Relaxed surfaces of CeRuAsN (P4/nmm)

Miller indices refer to the conventional cell with roughly a = 4.1 Å, c = 8.2 Å. A slab's termination, or an adsorbate's site, needn't be the most stable one. Unless it was free, the lattice is the bulk crystal's, which may come from another functional.

A (116) slab (18 As, 18 Ce, 18 N and 18 Ru atoms), relaxed in r2SCAN:
72
Lattice="5.7394 0 0 0 19.1277 0 0 0 26.6764" pbc="T T F"
As 0 2.025 7.852
Ce 2.87 11.612 8.144
Ru 1.571 3.789 8.508
Ru 4.169 3.789 8.508
N 1.546 13.285 8.54
N 4.193 13.285 8.54
As 0 5.533 8.752
As 2.87 18.403 8.983
Ce 2.87 14.867 9.059
Ce 0 8.819 9.41
N 1.438 10.587 9.511
N 4.302 10.587 9.511
Ru 1.434 1.147 9.57
Ru 4.305 1.147 9.57
Ce 0 12.462 9.953
As 2.87 2.92 10.331
As 0 15.796 10.265
Ce 2.87 6.189 10.594
Ru 1.443 17.646 10.791
Ru 4.297 17.646 10.791
N 1.439 8.041 10.857
N 4.301 8.041 10.857
Ce 2.87 9.785 11.221
As 0 0.375 11.339
As 2.87 13.139 11.575
Ce 0 3.674 11.736
N 1.426 5.466 12.139
N 4.313 5.466 12.139
Ru 1.429 15.021 12.063
Ru 4.31 15.021 12.063
Ce 0 7.171 12.545
As 2.87 16.893 12.579
As 0 10.56 12.803
Ce 2.87 1.133 12.929
N 1.427 2.859 13.338
N 4.313 2.859 13.338
Ru 1.421 12.423 13.338
Ru 4.319 12.423 13.338
Ce 2.87 4.586 13.747
As 0 14.287 13.873
As 2.87 7.954 14.098
Ce 0 17.676 14.131
N 1.426 0.253 14.537
N 4.313 0.253 14.537
Ru 1.429 9.826 14.614
Ru 4.31 9.826 14.614
Ce 0 2.045 14.94
As 2.87 11.708 15.102
As 0 5.344 15.337
Ce 2.87 15.061 15.456
N 1.439 16.806 15.819
N 4.301 16.806 15.819
Ru 1.443 7.2 15.886
Ru 4.297 7.2 15.886
Ce 2.87 18.657 16.082
As 2.87 2.799 16.345
As 0 9.051 16.411
Ce 0 12.384 16.723
Ru 1.434 4.571 17.107
Ru 4.305 4.571 17.107
N 1.438 14.259 17.166
N 4.302 14.259 17.166
Ce 0 16.027 17.266
Ce 2.87 9.979 17.618
As 2.87 6.444 17.693
As 0 0.186 17.924
N 1.546 11.561 18.137
N 4.193 11.561 18.137
Ru 1.571 1.929 18.168
Ru 4.169 1.929 18.168
Ce 2.87 13.235 18.533
As 0 3.693 18.825

A (214) slab (16 As, 16 Ce, 16 N and 16 Ru atoms), relaxed in r2SCAN:
64
Lattice="9.0748 0 0 3.6299 11.0503 0 0 0 25.8423" pbc="T T F"
Ru 9.615 2.055 7.899
As 2.362 0.635 7.986
N 11.327 7.594 7.952
Ce 3.881 6.304 8.141
As 10.468 4.246 8.259
Ce 3.227 9.624 8.534
Ru 3.294 2.703 8.623
N 4.826 8.09 8.556
As 7.598 1.761 9.123
Ru 5.689 3.231 9.15
Ce 9.561 7.48 9.319
N 7.893 8.805 9.296
As 6.769 5.405 9.589
Ru 8.593 3.84 9.794
N 10.495 9.447 9.857
Ce 8.626 10.846 9.863
Ce 6.004 8.572 10.442
Ru 2.24 4.463 10.514
N 4.117 10.007 10.514
As 4.043 2.879 10.883
As 3.161 6.636 11.076
Ce 1.373 0.956 11.17
Ru 4.99 5.064 11.194
N 6.825 10.601 11.21
Ru 7.692 5.674 11.838
N 5.91 0.149 11.898
Ce 11.376 9.806 11.943
As 9.476 4.072 12.033
As 8.607 7.825 12.431
Ce 6.813 2.148 12.545
N 8.628 0.751 12.55
Ru 10.412 6.245 12.575
N 2.262 1.315 13.292
Ru 4.108 6.872 13.267
Ce 7.707 10.969 13.297
As 5.912 5.291 13.411
As 5.044 9.045 13.81
N 4.98 1.917 13.945
Ce 3.143 3.311 13.899
Ru 6.827 7.443 14.004
N 7.695 2.515 14.632
Ru 9.529 8.053 14.649
Ce 0.442 1.11 14.672
As 2.284 6.481 14.767
As 10.477 10.238 14.959
N 1.328 3.109 15.328
Ru 3.205 8.654 15.328
Ce 8.516 4.544 15.4
Ce 5.893 2.271 15.98
N 4.025 3.67 15.985
Ru 5.927 9.276 16.048
As 7.751 7.711 16.253
N 6.627 4.311 16.547
Ce 4.959 5.636 16.523
As 3.292 0.305 16.719
Ru 8.831 9.885 16.692
Ru 11.225 10.413 17.22
Ce 2.218 3.492 17.308
N 9.694 5.027 17.286
As 4.052 8.871 17.583
Ce 10.638 6.812 17.701
Ru 1.275 0.011 17.944
As 8.528 1.431 17.856
N 3.192 5.523 17.891

A (215) slab (18 As, 18 Ce, 18 N and 18 Ru atoms), relaxed in r2SCAN with the first 27 atoms held:
72
Lattice="9.0748 0 0 0 12.3189 0 0 0 26.6266" pbc="T T F"
Ce 1.361 1.586 11.295
N 3.176 0.191 11.472
Ru 7.714 6.351 11.472
As 8.621 8.57 11.739
As 0.454 4.801 11.819
N 5.899 0.86 12.086
Ru 1.361 7.019 12.086
Ce 7.714 11.784 12.263
Ce 6.806 2.923 12.523
N 8.621 1.528 12.7
Ru 4.084 7.688 12.7
As 5.899 6.138 13.046
As 4.991 9.907 12.966
N 2.269 2.197 13.313
Ru 6.806 8.356 13.313
Ce 4.084 0.802 13.49
Ce 3.176 4.26 13.75
N 4.991 2.865 13.927
Ru 0.454 9.025 13.927
As 1.361 11.244 14.194
As 2.269 7.475 14.274
N 7.714 3.534 14.541
Ru 3.176 9.693 14.541
Ce 0.454 2.139 14.718
Ce 8.621 5.597 14.977
N 1.361 4.202 15.154
Ru 5.899 10.362 15.154
Ru 0.548 2.386 7.89
As 1.436 4.592 8.058
As 2.355 0.971 8.151
Ru 3.326 3.061 8.579
N 7.677 9.144 8.55
Ce 0.228 7.861 8.872
Ce 8.661 11.219 8.906
Ru 5.713 3.6 9.086
N 1.177 9.691 9.096
As 7.627 2.158 9.156
As 6.768 5.815 9.266
Ru 8.617 4.296 9.633
N 4.242 10.523 9.751
Ce 5.909 9.193 9.904
Ce 4.975 0.287 10.094
N 6.846 11.21 10.233
Ru 2.267 5.022 10.263
As 3.187 7.24 10.496
As 4.041 3.469 10.819
N 0.467 11.834 10.83
Ru 4.994 5.675 10.876
Ce 2.351 10.405 10.917
As 6.83 0.265 15.244
As 7.724 8.811 15.471
N 4.073 4.832 15.848
Ru 8.624 11.047 15.779
Ce 5.912 3.436 15.911
Ce 4.912 6.955 16.317
Ru 2.276 11.737 16.391
N 6.782 5.523 16.454
As 3.277 1.567 16.784
As 4.098 10.196 16.76
Ru 5.176 0.087 16.985
N 0.432 6.161 16.986
Ce 2.245 4.759 17.117
Ce 1.396 8.197 17.298
Ru 7.56 0.718 17.475
N 3.032 6.825 17.528
Ru 1.237 1.474 18.023
As 8.436 2.862 18.032
As 0.413 11.561 17.964
N 6.092 7.654 18.164
Ce 7.734 6.19 18.318
Ce 7.026 9.507 18.306
N 8.685 8.241 18.647

A (221) slab (16 As, 16 Ce, 16 N and 16 Ru atoms), relaxed in r2SCAN:
64
Lattice="5.7394 0 0 2.8697 16.907 0 0 0 26.8923" pbc="T T F"
N 5.181 4.074 7.823
As 2.833 9.225 7.973
N 4.288 3.553 8.319
Ru 3.17 15.301 8.296
Ce 5.678 10.622 8.614
Ce 2.761 13.259 8.963
As 5.672 15.005 8.981
Ru 4.376 7.93 9.265
Ru 7.054 7.906 9.258
As 5.84 0.625 9.458
N 4.294 11.758 9.839
N 7.118 11.756 9.844
Ce 2.956 2.153 9.979
As 2.853 6.267 10.244
Ce 5.69 4.602 10.342
Ru 7.216 16.02 10.52
Ru 4.311 15.989 10.691
As 5.728 8.816 11.006
Ce 2.843 10.385 11.108
N 1.463 3.186 11.214
N 4.325 3.155 11.352
Ce 5.698 12.624 11.53
As 2.858 14.423 11.832
Ru 1.452 7.176 11.991
Ru 4.276 7.168 11.989
As 2.913 0.119 12.291
Ce 5.764 1.818 12.638
N 4.27 11.311 12.709
N 7.151 11.309 12.735
Ce 2.889 4.012 12.985
As 5.743 5.734 13.263
Ru 7.161 15.441 13.431
Ru 4.318 15.45 13.461
As 2.866 8.251 13.629
Ce 5.72 9.972 13.907
N 1.458 2.676 14.158
N 4.339 2.673 14.183
Ce 2.845 12.166 14.254
As 5.696 13.865 14.601
Ru 1.418 6.809 14.901
Ru 4.333 6.816 14.904
As 2.882 16.468 15.06
Ce 2.911 1.36 15.362
N 4.284 10.83 15.54
N 7.146 10.798 15.679
Ce 5.766 3.6 15.784
As 2.881 5.168 15.886
Ru 7.168 14.902 16.201
Ru 4.263 14.872 16.372
As 5.756 7.717 16.648
Ce 2.92 9.382 16.55
Ce 5.653 11.832 16.913
N 1.491 2.229 17.048
N 4.316 2.226 17.053
As 2.769 13.36 17.434
Ru 1.555 6.078 17.634
Ru 4.233 6.054 17.628
Ce 5.848 0.726 17.929
As 5.807 15.887 17.911
Ce 2.931 3.362 18.278
N 4.321 10.431 18.573
Ru 8.309 15.59 18.596
As 5.776 4.759 18.919
N 3.428 9.91 19.069
